Relaxed structures from a DFT study of these cases:
- a single Co adatom on bare monoclinic HfO2(-111)
- a 2-atom Co cluster on bare monoclinic HfO2(-111)
- a 3-atom Co cluster on bare monoclinic HfO2(-111)
- a 4-atom Co cluster on bare monoclinic HfO2(-111)
- a 5-atom Co cluster on bare monoclinic HfO2(-111)
- a 6-atom Co cluster on bare monoclinic HfO2(-111)

They can include metastable forms and reference structures, such as a clean host or a free molecule. Learned potentials proposed many of the starting structures, and made any amorphous part.

A slab (Co4Hf36O72, net moment 6 μB), relaxed in rev-vdW-DF2 with the first 36 atoms held:
112
Lattice="11.8704 0 0 -4.9449 11.0328 0 0 0 27.3" pbc="T T F"
O 7.924 3.174 2
O 2.319 6.852 2
O -3.286 10.529 2
O 10.59 0.416 2.448
O 4.985 4.093 2.448
O -0.62 7.771 2.448
O 4.385 0.5 2.553
O -1.22 4.177 2.553
O 5.045 7.855 2.553
O 8.164 0.628 2.949
Hf 9.442 2.306 2.904
O 2.559 4.306 2.949
Hf 3.837 5.984 2.904
O -3.046 7.983 2.949
Hf -1.768 9.662 2.904
O 1.771 1.988 3.136
O 8.036 5.665 3.136
O 2.431 9.343 3.136
Hf 3.79 2.556 3.16
Hf -1.815 6.234 3.16
Hf 4.451 9.911 3.16
Hf 6.25 0.095 3.445
Hf 0.579 0.316 3.425
Hf 0.645 3.772 3.445
Hf 6.844 3.994 3.425
Hf 6.91 7.45 3.445
Hf 1.239 7.671 3.425
O 5.826 2.098 3.943
O 0.221 5.776 3.943
O 6.486 9.454 3.943
O -0.571 2.208 4.154
O 5.695 5.886 4.154
O 0.09 9.564 4.154
O 8.513 3.06 4.492
O 2.908 6.738 4.492
O -2.697 10.416 4.492
O 3.735 2.886 5.148
O -1.873 6.572 5.15
O 4.38 10.255 5.134
O 6.638 0.191 5.51
O 1.04 3.858 5.509
O 7.295 7.504 5.512
O 0.22 0.274 5.742
O 6.504 3.948 5.747
O 0.883 7.614 5.753
Hf 5.489 2.021 6.046
Hf -0.123 5.699 6.048
Hf 6.135 9.383 6.057
O 4.218 0.431 6.231
O -1.397 4.106 6.193
O 4.874 7.771 6.243
Hf -0.284 2.242 6.3
Hf 5.981 5.915 6.303
Hf 0.383 9.605 6.307
Hf 8.538 3.543 6.519
Hf 2.918 7.209 6.511
Hf -2.682 10.866 6.509
O 9.648 1.688 6.629
O 4.018 5.346 6.558
O -1.548 9.014 6.599
Hf 8.376 0.073 6.775
Hf 2.771 3.755 6.764
Hf -2.835 7.437 6.778
O 1.775 1.823 7.068
O 8.022 5.522 7.13
O 2.405 9.195 7.077
O -3.976 9.266 7.228
O 7.219 1.934 7.322
O 1.598 5.577 7.324
O 5.108 10.217 7.634
O 4.548 2.913 7.684
O -1.074 6.523 7.702
O -0.213 2.809 8.322
O 5.937 6.235 8.363
O 0.382 10.062 8.35
O 3.192 7.222 8.635
O 8.848 3.587 8.668
O -2.324 10.914 8.665
O 8.016 0.004 8.9
O 2.442 3.665 8.877
O -3.14 7.382 8.887
O 0.107 0.146 9.251
Hf 1.487 1.731 9.316
Hf 7.617 2.032 9.382
Hf 7.686 5.502 9.424
Hf 1.984 5.65 9.386
Hf 2.029 9.139 9.409
Hf -3.636 9.396 9.389
O 6.241 8.766 9.538
Hf 4.49 3.25 9.663
Hf -1.125 6.843 9.689
O 0.879 7.43 9.709
Hf 5.069 10.558 9.675
O 6.526 3.841 9.844
O 5.706 1.497 9.859
Hf -1.19 3.392 9.933
Hf 4.959 7.13 9.878
O 0.122 5.071 10.017
Hf -0.526 10.874 9.963
O 9.439 1.624 10.298
O 3.85 5.29 10.319
O 3.309 1.738 10.378
O -2.34 5.331 10.412
O -1.574 8.868 10.386
O 3.894 8.972 10.4
O 0.251 2.256 10.859
O 6.66 6.571 10.885
O 1.017 9.996 10.857
Co 0.414 0.134 11.288
Co 6.954 8.593 11.459
Co -2.723 9.409 11.782
Co -4.282 9.993 13.146

A slab (Co5Hf36O72, net moment 11 μB), relaxed in r2SCAN+rVV10 with the first 36 atoms held:
113
Lattice="11.8704 0 0 -4.9449 11.0328 0 0 0 27.3" pbc="T T F"
O 7.924 3.174 2
O 2.319 6.852 2
O -3.286 10.529 2
O 10.59 0.416 2.448
O 4.985 4.093 2.448
O -0.62 7.771 2.448
O 4.385 0.5 2.553
O -1.22 4.177 2.553
O 5.045 7.855 2.553
O 8.164 0.628 2.949
Hf 9.442 2.306 2.904
O 2.559 4.306 2.949
Hf 3.837 5.984 2.904
O -3.046 7.983 2.949
Hf -1.768 9.662 2.904
O 1.771 1.988 3.136
O 8.036 5.665 3.136
O 2.431 9.343 3.136
Hf 3.79 2.556 3.16
Hf -1.815 6.234 3.16
Hf 4.451 9.911 3.16
Hf 6.25 0.095 3.445
Hf 0.579 0.316 3.425
Hf 0.645 3.772 3.445
Hf 6.844 3.994 3.425
Hf 6.91 7.45 3.445
Hf 1.239 7.671 3.425
O 5.826 2.098 3.943
O 0.221 5.776 3.943
O 6.486 9.454 3.943
O -0.571 2.208 4.154
O 5.695 5.886 4.154
O 0.09 9.564 4.154
O 8.513 3.06 4.492
O 2.908 6.738 4.492
O -2.697 10.416 4.492
O 3.74 2.883 5.132
O -1.874 6.582 5.132
O 4.397 10.26 5.127
O 6.641 0.185 5.501
O 1.032 3.854 5.493
O 7.297 7.526 5.505
O 0.225 0.27 5.733
O 6.501 3.943 5.734
O 0.887 7.62 5.736
Hf 5.489 2.012 6.034
Hf -0.128 5.705 6.019
Hf 6.153 9.388 6.059
O 4.22 0.43 6.219
O -1.399 4.109 6.172
O 4.88 7.776 6.202
Hf -0.291 2.237 6.269
Hf 5.979 5.918 6.267
Hf 0.383 9.606 6.296
Hf 8.539 3.539 6.483
O 4.031 5.345 6.549
Hf 2.931 7.221 6.483
Hf -2.676 10.868 6.51
O 9.645 1.683 6.599
O -1.555 9.029 6.578
Hf 2.773 3.765 6.72
Hf 8.389 0.064 6.755
Hf -2.847 7.473 6.762
O 1.77 1.831 7.039
O 2.429 9.193 7.042
O 8.03 5.522 7.068
O 7.221 1.92 7.294
O 1.609 5.594 7.272
O -3.972 9.294 7.271
O 4.531 2.902 7.647
O -1.094 6.546 7.634
O 5.124 10.205 7.633
O -0.22 2.804 8.261
O 5.965 6.298 8.297
O 0.405 10.044 8.306
O 8.813 3.586 8.608
O 3.228 7.212 8.589
O -2.337 10.977 8.664
O 2.443 3.678 8.814
O -3.176 7.39 8.848
O 8.035 0.007 8.876
Hf 1.466 1.78 9.248
O 0.11 0.177 9.299
Hf 7.6 2.011 9.336
Hf 7.702 5.464 9.291
Hf 1.999 5.666 9.317
Hf 2.04 9.129 9.343
Hf -3.603 9.425 9.478
Hf 4.493 3.27 9.61
Hf -1.114 6.859 9.589
O 0.908 7.431 9.64
O 6.507 3.823 9.695
O 6.312 8.764 9.657
Hf 5.073 10.538 9.672
O 5.681 1.507 9.843
Hf -1.229 3.49 9.82
Hf 4.991 7.141 9.82
O 0.113 5.11 9.868
Hf -0.507 10.848 9.964
O -1.485 8.847 10.104
O 9.469 1.662 10.227
O 3.873 5.289 10.231
O -2.34 5.334 10.302
O 3.903 8.957 10.321
O 3.253 1.834 10.432
O 0.283 2.553 10.782
O 6.625 6.349 10.807
O 1.055 9.98 10.797
Co -0.022 0.719 11.332
Co 7.287 8.02 11.54
Co 2.402 0.527 11.762
Co -2.357 9.292 11.817
Co -4.402 10.005 12.561

A slab (Co5Hf36O72, net moment 9 μB), relaxed in r2SCAN+rVV10 with the first 36 atoms held:
113
Lattice="11.8704 0 0 -4.9449 11.0328 0 0 0 27.3" pbc="T T F"
O 7.924 3.174 2
O 2.319 6.852 2
O -3.286 10.529 2
O 10.59 0.416 2.448
O 4.985 4.093 2.448
O -0.62 7.771 2.448
O 4.385 0.5 2.553
O -1.22 4.177 2.553
O 5.045 7.855 2.553
O 8.164 0.628 2.949
Hf 9.442 2.306 2.904
O 2.559 4.306 2.949
Hf 3.837 5.984 2.904
O -3.046 7.983 2.949
Hf -1.768 9.662 2.904
O 1.771 1.988 3.136
O 8.036 5.665 3.136
O 2.431 9.343 3.136
Hf 3.79 2.556 3.16
Hf -1.815 6.234 3.16
Hf 4.451 9.911 3.16
Hf 6.25 0.095 3.445
Hf 0.579 0.316 3.425
Hf 0.645 3.772 3.445
Hf 6.844 3.994 3.425
Hf 6.91 7.45 3.445
Hf 1.239 7.671 3.425
O 5.826 2.098 3.943
O 0.221 5.776 3.943
O 6.486 9.454 3.943
O -0.571 2.208 4.154
O 5.695 5.886 4.154
O 0.09 9.564 4.154
O 8.513 3.06 4.492
O 2.908 6.738 4.492
O -2.697 10.416 4.492
O 3.727 2.894 5.124
O -1.87 6.553 5.134
O 4.395 10.244 5.132
O 6.631 0.158 5.502
O 1.03 3.862 5.5
O 7.299 7.53 5.496
O 0.226 0.26 5.737
O 6.489 3.952 5.725
O 0.896 7.623 5.729
Hf 5.48 2.035 6.048
Hf -0.115 5.698 6.033
Hf 6.147 9.375 6.026
O 4.224 0.419 6.241
O -1.377 4.107 6.231
O 4.873 7.784 6.188
Hf -0.28 2.243 6.297
Hf 5.976 5.914 6.277
Hf 0.373 9.589 6.277
Hf 8.541 3.527 6.496
Hf 2.936 7.221 6.495
O -1.586 9.024 6.537
Hf -2.677 10.891 6.487
O 9.651 1.666 6.569
O 4.036 5.366 6.593
Hf 8.373 0.091 6.739
Hf -2.835 7.434 6.732
Hf 2.775 3.753 6.75
O 1.761 1.838 7.043
O 8.032 5.507 7.048
O 2.42 9.199 7.081
O 7.244 1.936 7.218
O 1.614 5.61 7.288
O -3.999 9.264 7.283
O 4.468 2.891 7.611
O -1.062 6.603 7.645
O 5.186 10.218 7.643
O -0.294 2.623 8.324
O 6.035 6.445 8.287
O 0.335 9.893 8.324
O 3.204 7.261 8.627
O -2.406 10.896 8.598
O 8.893 3.603 8.659
O 8.046 0.009 8.824
O -3.166 7.351 8.825
O 2.4 3.678 8.857
Hf 1.377 1.759 9.337
Hf 7.618 2.03 9.342
O 6.389 3.815 9.32
Hf 7.716 5.444 9.305
Hf 1.99 5.696 9.336
Hf 2.088 9.161 9.35
Hf -3.615 9.332 9.334
O 5.62 1.402 9.512
Hf 4.405 3.198 9.648
Hf -1.107 6.968 9.613
Hf 5.15 10.505 9.61
O 0.232 0.06 9.681
O 0.057 5.173 9.795
O 0.914 7.508 9.799
Hf -0.615 10.83 9.816
Hf 5.053 7.088 9.873
O 6.379 8.75 9.897
Hf -1.161 3.492 9.97
O 9.621 1.45 10.237
O 3.824 5.306 10.22
O -1.738 8.976 10.246
O 3.246 1.613 10.318
O 3.926 9.006 10.336
O -2.332 5.562 10.458
O 0.391 2.623 10.796
O 6.511 6.065 10.8
O 1.071 10.209 10.826
Co 6.657 3.653 11.302
Co 6.405 1.073 11.487
Co 8.693 2.14 11.78
Co 8.794 4.334 11.859
Co 7.076 2.599 13.19

A slab (Co5Hf36O72, net moment 11 μB), relaxed in r2SCAN+rVV10 with the first 36 atoms held:
113
Lattice="11.8704 0 0 -4.9449 11.0328 0 0 0 27.3" pbc="T T F"
O 7.924 3.174 2
O 2.319 6.852 2
O -3.286 10.529 2
O 10.59 0.416 2.448
O 4.985 4.093 2.448
O -0.62 7.771 2.448
O 4.385 0.5 2.553
O -1.22 4.177 2.553
O 5.045 7.855 2.553
O 8.164 0.628 2.949
Hf 9.442 2.306 2.904
O 2.559 4.306 2.949
Hf 3.837 5.984 2.904
O -3.046 7.983 2.949
Hf -1.768 9.662 2.904
O 1.771 1.988 3.136
O 8.036 5.665 3.136
O 2.431 9.343 3.136
Hf 3.79 2.556 3.16
Hf -1.815 6.234 3.16
Hf 4.451 9.911 3.16
Hf 6.25 0.095 3.445
Hf 0.579 0.316 3.425
Hf 0.645 3.772 3.445
Hf 6.844 3.994 3.425
Hf 6.91 7.45 3.445
Hf 1.239 7.671 3.425
O 5.826 2.098 3.943
O 0.221 5.776 3.943
O 6.486 9.454 3.943
O -0.571 2.208 4.154
O 5.695 5.886 4.154
O 0.09 9.564 4.154
O 8.513 3.06 4.492
O 2.908 6.738 4.492
O -2.697 10.416 4.492
O 3.738 2.882 5.134
O -1.872 6.582 5.134
O 4.394 10.26 5.118
O 6.632 0.186 5.497
O 1.034 3.853 5.496
O 7.299 7.522 5.505
O 0.227 0.271 5.732
O 6.501 3.944 5.733
O 0.888 7.616 5.738
Hf 5.483 2.014 6.036
Hf -0.127 5.706 6.022
Hf 6.156 9.388 6.057
O 4.218 0.43 6.235
O -1.398 4.11 6.171
O 4.886 7.774 6.214
Hf -0.291 2.237 6.269
Hf 5.979 5.919 6.269
Hf 0.384 9.601 6.291
Hf 8.54 3.538 6.477
O 4.03 5.343 6.541
Hf 2.935 7.216 6.488
Hf -2.68 10.857 6.518
O 9.641 1.69 6.594
O -1.552 9.025 6.57
Hf 8.38 0.07 6.739
Hf 2.773 3.764 6.726
Hf -2.847 7.477 6.771
O 1.773 1.827 7.046
O 2.433 9.19 7.036
O 8.033 5.523 7.071
O 7.217 1.926 7.29
O 1.614 5.59 7.282
O -3.969 9.289 7.269
O -1.094 6.541 7.64
O 5.109 10.231 7.593
O 4.532 2.907 7.655
O -0.218 2.811 8.26
O 5.968 6.27 8.306
O 0.412 10.025 8.299
O 8.81 3.588 8.607
O 3.245 7.214 8.598
O -2.36 10.949 8.677
O 2.445 3.668 8.826
O 8.028 0.006 8.863
O -3.179 7.388 8.861
O 0.098 0.185 9.249
Hf 1.462 1.769 9.239
Hf 7.597 2.013 9.335
Hf 7.711 5.451 9.27
Hf 2.017 5.663 9.329
Hf 2.049 9.121 9.343
O 6.267 8.79 9.516
Hf -3.649 9.414 9.529
Hf 4.487 3.264 9.623
Hf -1.103 6.848 9.596
O 0.921 7.421 9.648
Hf 5.065 10.531 9.624
O 6.508 3.823 9.714
O 5.675 1.505 9.836
Hf -1.227 3.481 9.823
Hf 5.032 7.171 9.826
O 0.124 5.099 9.883
Hf -0.5 10.836 9.941
O -1.455 8.836 10.09
O 9.46 1.667 10.225
O 3.884 5.28 10.24
O -2.339 5.326 10.308
O 3.908 8.962 10.336
O 3.237 1.798 10.446
O 0.267 2.513 10.787
O 6.665 6.39 10.811
O 1.06 9.978 10.791
Co -0.035 0.671 11.279
Co 2.42 0.41 11.743
Co 7.735 7.636 11.814
Co -2.255 9.19 11.831
Co -4.306 9.919 12.417

A slab (Co5Hf36O72, net moment 11 μB), relaxed in r2SCAN+rVV10 with the first 36 atoms held:
113
Lattice="11.8704 0 0 -4.9449 11.0328 0 0 0 27.3" pbc="T T F"
O 7.924 3.174 2
O 2.319 6.852 2
O -3.286 10.529 2
O 10.59 0.416 2.448
O 4.985 4.093 2.448
O -0.62 7.771 2.448
O 4.385 0.5 2.553
O -1.22 4.177 2.553
O 5.045 7.855 2.553
O 8.164 0.628 2.949
Hf 9.442 2.306 2.904
O 2.559 4.306 2.949
Hf 3.837 5.984 2.904
O -3.046 7.983 2.949
Hf -1.768 9.662 2.904
O 1.771 1.988 3.136
O 8.036 5.665 3.136
O 2.431 9.343 3.136
Hf 3.79 2.556 3.16
Hf -1.815 6.234 3.16
Hf 4.451 9.911 3.16
Hf 6.25 0.095 3.445
Hf 0.579 0.316 3.425
Hf 0.645 3.772 3.445
Hf 6.844 3.994 3.425
Hf 6.91 7.45 3.445
Hf 1.239 7.671 3.425
O 5.826 2.098 3.943
O 0.221 5.776 3.943
O 6.486 9.454 3.943
O -0.571 2.208 4.154
O 5.695 5.886 4.154
O 0.09 9.564 4.154
O 8.513 3.06 4.492
O 2.908 6.738 4.492
O -2.697 10.416 4.492
O 3.74 2.885 5.132
O -1.873 6.585 5.132
O 4.399 10.262 5.127
O 6.641 0.185 5.501
O 1.032 3.855 5.493
O 7.299 7.527 5.506
O 0.226 0.27 5.732
O 6.5 3.943 5.734
O 0.887 7.62 5.737
Hf 5.489 2.012 6.036
Hf -0.129 5.706 6.02
Hf 6.154 9.388 6.06
O 4.219 0.43 6.208
O -1.401 4.109 6.169
O 4.881 7.776 6.198
Hf -0.292 2.238 6.269
Hf 5.979 5.92 6.266
Hf 0.383 9.606 6.295
Hf 8.539 3.538 6.483
O 4.031 5.345 6.547
Hf 2.933 7.219 6.483
Hf -2.676 10.87 6.51
O 9.644 1.683 6.602
O -1.556 9.029 6.576
Hf 2.772 3.764 6.719
Hf 8.389 0.062 6.754
Hf -2.847 7.473 6.765
O 1.768 1.834 7.039
O 2.432 9.192 7.041
O 8.03 5.523 7.07
O 7.22 1.921 7.294
O 1.608 5.592 7.273
O -3.971 9.296 7.275
O 4.529 2.9 7.649
O -1.097 6.542 7.636
O 5.122 10.196 7.631
O -0.22 2.812 8.259
O 5.974 6.314 8.293
O 0.413 10.047 8.301
O 8.812 3.586 8.608
O 3.23 7.212 8.588
O -2.334 10.985 8.659
O 2.444 3.678 8.816
O 8.039 0.008 8.876
O -3.178 7.394 8.854
Hf 1.464 1.784 9.247
O 0.108 0.184 9.281
Hf 7.6 2.012 9.337
Hf 7.703 5.466 9.291
Hf 1.999 5.666 9.317
Hf 2.045 9.129 9.34
Hf -3.595 9.442 9.48
Hf 4.491 3.27 9.613
Hf -1.115 6.864 9.591
O 0.909 7.432 9.635
O 6.503 3.827 9.682
O 6.32 8.769 9.673
Hf 5.076 10.536 9.671
Hf -1.231 3.494 9.818
Hf 4.995 7.141 9.818
O 5.682 1.512 9.852
O 0.114 5.114 9.872
Hf -0.501 10.845 9.962
O -1.475 8.855 10.088
O 9.467 1.668 10.23
O 3.874 5.289 10.232
O -2.341 5.335 10.301
O 3.907 8.954 10.322
O 3.246 1.828 10.44
O 0.278 2.555 10.781
O 6.622 6.349 10.808
O 1.062 9.979 10.794
Co -0.045 0.724 11.313
Co 7.322 8.015 11.543
Co 2.42 0.483 11.737
Co -2.333 9.247 11.829
Co -4.37 10.044 12.531

A slab (Co5Hf36O72, net moment 9 μB), relaxed in r2SCAN+rVV10 with the first 36 atoms held:
113
Lattice="11.8704 0 0 -4.9449 11.0328 0 0 0 27.3" pbc="T T F"
O 7.924 3.174 2
O 2.319 6.852 2
O -3.286 10.529 2
O 10.59 0.416 2.448
O 4.985 4.093 2.448
O -0.62 7.771 2.448
O 4.385 0.5 2.553
O -1.22 4.177 2.553
O 5.045 7.855 2.553
O 8.164 0.628 2.949
Hf 9.442 2.306 2.904
O 2.559 4.306 2.949
Hf 3.837 5.984 2.904
O -3.046 7.983 2.949
Hf -1.768 9.662 2.904
O 1.771 1.988 3.136
O 8.036 5.665 3.136
O 2.431 9.343 3.136
Hf 3.79 2.556 3.16
Hf -1.815 6.234 3.16
Hf 4.451 9.911 3.16
Hf 6.25 0.095 3.445
Hf 0.579 0.316 3.425
Hf 0.645 3.772 3.445
Hf 6.844 3.994 3.425
Hf 6.91 7.45 3.445
Hf 1.239 7.671 3.425
O 5.826 2.098 3.943
O 0.221 5.776 3.943
O 6.486 9.454 3.943
O -0.571 2.208 4.154
O 5.695 5.886 4.154
O 0.09 9.564 4.154
O 8.513 3.06 4.492
O 2.908 6.738 4.492
O -2.697 10.416 4.492
O 3.737 2.879 5.133
O -1.872 6.568 5.134
O 4.39 10.254 5.12
O 6.635 0.188 5.5
O 1.033 3.855 5.495
O 7.293 7.51 5.503
O 0.224 0.275 5.726
O 6.504 3.948 5.729
O 0.885 7.615 5.738
Hf 5.49 2.021 6.032
Hf -0.122 5.701 6.028
Hf 6.145 9.386 6.045
O 4.228 0.43 6.23
O -1.393 4.106 6.185
O 4.884 7.774 6.23
Hf -0.289 2.237 6.275
Hf 5.979 5.913 6.279
Hf 0.379 9.6 6.301
Hf 8.543 3.545 6.496
O 4.02 5.349 6.537
Hf 2.927 7.217 6.487
Hf -2.669 10.876 6.494
O 9.646 1.687 6.599
O -1.558 9.021 6.567
Hf 8.377 0.075 6.741
Hf 2.771 3.763 6.726
Hf -2.838 7.45 6.749
O 1.77 1.829 7.04
O 2.421 9.195 7.038
O 8.025 5.518 7.091
O -3.963 9.29 7.214
O 7.221 1.938 7.288
O 1.605 5.588 7.284
O 4.543 2.927 7.642
O 5.115 10.228 7.601
O -1.082 6.538 7.652
O -0.21 2.79 8.285
O 5.943 6.237 8.322
O 0.366 9.979 8.325
O 8.834 3.573 8.631
O 3.199 7.22 8.598
O -2.317 10.97 8.655
O 8.01 0.003 8.848
O 2.441 3.673 8.82
O -3.169 7.377 8.834
O 0.113 0.149 9.26
Hf 1.48 1.754 9.269
Hf 7.601 2.015 9.336
Hf 1.989 5.653 9.335
Hf 2.03 9.117 9.338
Hf 7.695 5.496 9.355
Hf -3.612 9.408 9.368
O 6.275 8.773 9.531
Hf 4.509 3.299 9.606
Hf -1.118 6.837 9.621
Hf 5.066 10.553 9.62
O 0.892 7.411 9.681
O 5.671 1.503 9.8
O 6.53 3.836 9.782
Hf 4.986 7.16 9.818
Hf -1.209 3.408 9.864
O 0.122 5.056 9.924
Hf -0.504 10.855 9.984
O 9.438 1.616 10.227
O 3.869 5.3 10.243
O -1.578 8.808 10.235
O -2.336 5.327 10.333
O 3.905 8.977 10.314
O 3.283 1.892 10.442
O 0.23 2.303 10.805
O 6.671 6.535 10.827
O 1.059 9.984 10.796
Co 0.32 0.262 11.319
Co 7.062 8.43 11.508
Co -2.565 9.557 11.704
Co 2.572 0.708 11.888
Co -4.146 10.064 13.146

A slab (Co5Hf36O72, net moment 9 μB), relaxed in r2SCAN+rVV10 with the first 36 atoms held:
113
Lattice="11.8704 0 0 -4.9449 11.0328 0 0 0 27.3" pbc="T T F"
O 7.924 3.174 2
O 2.319 6.852 2
O -3.286 10.529 2
O 10.59 0.416 2.448
O 4.985 4.093 2.448
O -0.62 7.771 2.448
O 4.385 0.5 2.553
O -1.22 4.177 2.553
O 5.045 7.855 2.553
O 8.164 0.628 2.949
Hf 9.442 2.306 2.904
O 2.559 4.306 2.949
Hf 3.837 5.984 2.904
O -3.046 7.983 2.949
Hf -1.768 9.662 2.904
O 1.771 1.988 3.136
O 8.036 5.665 3.136
O 2.431 9.343 3.136
Hf 3.79 2.556 3.16
Hf -1.815 6.234 3.16
Hf 4.451 9.911 3.16
Hf 6.25 0.095 3.445
Hf 0.579 0.316 3.425
Hf 0.645 3.772 3.445
Hf 6.844 3.994 3.425
Hf 6.91 7.45 3.445
Hf 1.239 7.671 3.425
O 5.826 2.098 3.943
O 0.221 5.776 3.943
O 6.486 9.454 3.943
O -0.571 2.208 4.154
O 5.695 5.886 4.154
O 0.09 9.564 4.154
O 8.513 3.06 4.492
O 2.908 6.738 4.492
O -2.697 10.416 4.492
O 3.739 2.884 5.13
O -1.864 6.598 5.129
O 4.381 10.264 5.128
O 6.65 0.182 5.506
O 1.031 3.852 5.494
O 7.297 7.511 5.496
O 0.225 0.278 5.729
O 6.498 3.939 5.738
O 0.904 7.638 5.74
Hf 5.5 2.009 6.041
Hf -0.13 5.708 6.024
Hf 6.153 9.384 6.044
O 4.211 0.433 6.192
O -1.396 4.116 6.171
O 4.881 7.769 6.202
Hf -0.296 2.249 6.285
Hf 5.978 5.912 6.264
Hf 0.389 9.62 6.282
Hf 8.535 3.532 6.489
O 4.022 5.34 6.533
Hf 2.936 7.223 6.489
Hf -2.686 10.868 6.501
O 9.646 1.686 6.583
O -1.534 9.036 6.603
Hf 2.771 3.761 6.712
Hf -2.842 7.474 6.746
Hf 8.403 0.085 6.79
O 1.751 1.831 7.055
O 8.041 5.526 7.062
O 2.426 9.21 7.113
O -3.967 9.283 7.232
O 7.221 1.925 7.312
O 1.595 5.586 7.269
O 4.508 2.882 7.642
O -1.083 6.555 7.645
O 5.129 10.189 7.596
O -0.276 2.781 8.307
O 5.968 6.25 8.292
O 0.453 10.195 8.287
O 8.867 3.594 8.593
O 3.241 7.153 8.565
O -2.363 10.945 8.647
O 2.413 3.68 8.817
O -3.161 7.385 8.833
O 8.191 0.106 8.984
Hf 1.446 1.754 9.242
O 0.131 0.121 9.339
Hf 7.728 5.462 9.281
Hf 1.982 5.663 9.309
Hf 7.57 2.095 9.427
Hf 2.041 9.169 9.363
Hf -3.543 9.372 9.483
Hf 4.454 3.245 9.601
O 6.468 3.865 9.614
Hf -1.12 6.947 9.598
O 0.909 7.483 9.568
O 6.325 8.646 9.561
Hf 5.157 10.321 9.668
Hf 4.969 7.033 9.82
O 5.69 1.536 9.901
Hf -1.231 3.572 9.899
Hf -0.534 10.872 9.88
O 0.117 5.163 9.956
O -1.539 8.933 10.109
O 3.266 1.733 10.298
O 3.84 5.256 10.258
O -2.328 5.414 10.305
O 3.878 8.825 10.317
O 9.065 2.385 10.8
O 0.271 2.468 10.796
O 6.643 6.315 10.829
O 1.007 10 10.786
Co 0.031 0.631 11.386
Co 7.071 8.027 11.521
Co 9.638 0.894 11.789
Co -3.656 9.867 12.106
Co 5.852 9.968 12.425

A slab (Co5Hf36O72, net moment 9 μB), relaxed in PBEsol with the first 36 atoms held:
113
Lattice="11.8704 0 0 -4.9449 11.0328 0 0 0 27.3" pbc="T T F"
O 7.924 3.174 2
O 2.319 6.852 2
O -3.286 10.529 2
O 10.59 0.416 2.448
O 4.985 4.093 2.448
O -0.62 7.771 2.448
O 4.385 0.5 2.553
O -1.22 4.177 2.553
O 5.045 7.855 2.553
O 8.164 0.628 2.949
Hf 9.442 2.306 2.904
O 2.559 4.306 2.949
Hf 3.837 5.984 2.904
O -3.046 7.983 2.949
Hf -1.768 9.662 2.904
O 1.771 1.988 3.136
O 8.036 5.665 3.136
O 2.431 9.343 3.136
Hf 3.79 2.556 3.16
Hf -1.815 6.234 3.16
Hf 4.451 9.911 3.16
Hf 6.25 0.095 3.445
Hf 0.579 0.316 3.425
Hf 0.645 3.772 3.445
Hf 6.844 3.994 3.425
Hf 6.91 7.45 3.445
Hf 1.239 7.671 3.425
O 5.826 2.098 3.943
O 0.221 5.776 3.943
O 6.486 9.454 3.943
O -0.571 2.208 4.154
O 5.695 5.886 4.154
O 0.09 9.564 4.154
O 8.513 3.06 4.492
O 2.908 6.738 4.492
O -2.697 10.416 4.492
O 3.739 2.888 5.137
O -1.869 6.575 5.133
O 4.387 10.256 5.115
O 6.629 0.187 5.494
O 1.034 3.857 5.496
O 7.295 7.516 5.501
O 0.224 0.273 5.724
O 6.502 3.945 5.731
O 0.893 7.611 5.738
Hf 5.479 2.01 6.032
Hf -0.126 5.699 6.02
Hf 6.149 9.383 6.045
O 4.215 0.43 6.22
O -1.402 4.108 6.17
O 4.882 7.771 6.216
Hf -0.292 2.241 6.263
Hf 5.984 5.922 6.275
Hf 0.387 9.601 6.282
Hf 8.533 3.539 6.478
Hf 2.933 7.209 6.492
Hf -2.687 10.858 6.51
O 9.637 1.694 6.589
O 4.035 5.34 6.552
O -1.546 9.028 6.57
Hf 8.375 0.078 6.736
Hf 2.778 3.76 6.737
Hf -2.839 7.48 6.764
O 1.768 1.831 7.035
O 2.427 9.186 7.043
O 8.028 5.524 7.076
O -3.971 9.285 7.238
O 7.213 1.927 7.289
O 1.622 5.576 7.29
O -1.086 6.54 7.636
O 5.099 10.238 7.577
O 4.532 2.898 7.668
O -0.217 2.814 8.256
O 5.967 6.272 8.319
O 0.421 10.061 8.287
O 8.798 3.589 8.607
O 3.251 7.211 8.605
O -2.369 10.951 8.648
O -3.163 7.392 8.838
O 8.019 0.013 8.857
O 2.457 3.643 8.852
O 0.069 0.193 9.209
Hf 1.46 1.76 9.223
Hf 7.595 2.024 9.332
Hf 7.718 5.466 9.278
Hf 2.027 5.658 9.333
Hf 2.044 9.119 9.339
O 6.231 8.794 9.459
Hf -3.688 9.413 9.493
Hf 4.487 3.24 9.641
Hf -1.1 6.838 9.6
O 0.928 7.415 9.642
Hf 5.04 10.533 9.604
O 6.495 3.839 9.72
Hf -1.225 3.479 9.82
Hf 5.032 7.178 9.836
O 5.677 1.513 9.855
O 0.133 5.098 9.888
Hf -0.506 10.83 9.918
O -1.393 8.844 10.076
O 9.451 1.667 10.226
O 3.895 5.267 10.24
O -2.326 5.303 10.289
O 3.896 8.97 10.337
O 3.229 1.708 10.497
O 0.269 2.522 10.786
O 6.71 6.458 10.828
O 1.051 9.982 10.784
Co -0.015 0.663 11.158
Co 2.3 0.361 11.624
Co 7.71 7.832 11.663
Co -2.334 9.076 11.672
Co -4.298 9.963 12.332
